Relaxed crystal structures

Ca4TlN (Cmcm), relaxed in r2SCAN+rVV10:
{"group": "Cmcm", "cell": {"a": 4.98, "b": 18.006, "c": 7.016}, "sites": [["Ca", "4a", 0, 0, 0], ["Ca", "4c", 0, 0.4145, 0.25], ["Ca", "8f", 0, 0.1809, 0.5093], ["Tl", "4c", 0, 0.6145, 0.25], ["N", "4c", 0, 0.9065, 0.25]]}

Ca2ZnN2 (I4/mmm), relaxed in r2SCAN+rVV10:
{"group": "I4/mmm", "cell": {"a": 3.557, "c": 12.477}, "sites": [["Ca", "4e", 0, 0, 0.3371], ["Zn", "2a", 0, 0, 0], ["N", "4e", 0, 0, 0.1457]]}

Ca2HgN2 (I4/mmm), relaxed in r2SCAN+rVV10:
{"group": "I4/mmm", "cell": {"a": 3.561, "c": 13.314}, "sites": [["Ca", "4e", 0, 0, 0.3315], ["Hg", "2a", 0, 0, 0], ["N", "4e", 0, 0, 0.1545]]}

Ca2HgN (Cmcm), relaxed in r2SCAN+rVV10:
{"group": "Cmcm", "cell": {"a": 3.496, "b": 19.289, "c": 4.97}, "sites": [["Ca", "4c", 0, 0.3849, 0.25], ["Ca", "4c", 0, 0.2176, 0.25], ["Hg", "4c", 0, 0.0404, 0.25], ["N", "4c", 0, 0.803, 0.25]]}

Ca2Hg2N (R-3m), relaxed in r2SCAN+rVV10:
{"group": "R-3m", "cell": {"a": 3.555, "c": 30.024}, "sites": [["Ca", "6c", 0, 0, 0.3748], ["Hg", "6c", 0, 0, 0.2052], ["N", "3a", 0, 0, 0]]}

CaBiN (Pbcm), relaxed in r2SCAN+rVV10:
{"group": "Pbcm", "cell": {"a": 10.127, "b": 4.997, "c": 4.977}, "sites": [["Ca", "4d", 0.6102, 0.0062, 0.25], ["Bi", "4d", 0.1608, 0.0306, 0.25], ["N", "4d", 0.3743, 0.005, 0.25]]}

CaPbN (P4/nmm), relaxed in r2SCAN+rVV10:
{"group": "P4/nmm", "origin": 2, "cell": {"a": 3.496, "c": 10.295}, "sites": [["Ca", "2c", 0.25, 0.25, 0.6083], ["Pb", "2c", 0.25, 0.25, 0.1592], ["N", "2c", 0.25, 0.25, 0.372]]}

CaInN (Cmcm), relaxed in r2SCAN+rVV10:
{"group": "Cmcm", "cell": {"a": 3.426, "b": 12.208, "c": 5.062}, "sites": [["Ca", "4c", 0, 0.3142, 0.25], ["In", "4c", 0, 0.0604, 0.25], ["N", "4c", 0, 0.6792, 0.25]]}

CaInN (P63mc), relaxed in r2SCAN+rVV10:
{"group": "P6_3mc", "cell": {"a": 3.445, "c": 10.758}, "sites": [["Ca", "2a", 0, 0, 0], ["In", "2b", "1/3", "2/3", 0.7375], ["N", "2b", "1/3", "2/3", 0.1179]]}

CaBiN (Cmcm), relaxed in r2SCAN+rVV10:
{"group": "Cmcm", "cell": {"a": 3.463, "b": 15.416, "c": 4.967}, "sites": [["Ca", "4c", 0, 0.3078, 0.25], ["Bi", "4c", 0, 0.0961, 0.25], ["N", "4c", 0, 0.6984, 0.25]]}

CaBiN (Pccm), relaxed in r2SCAN+rVV10:
{"group": "Pccm", "cell": {"a": 4.976, "b": 10.068, "c": 4.976}, "sites": [["Ca", "4q", 0.2491, 0.1112, 0], ["Bi", "4q", 0.264, 0.6586, 0], ["N", "4q", 0.2509, 0.8735, 0]]}
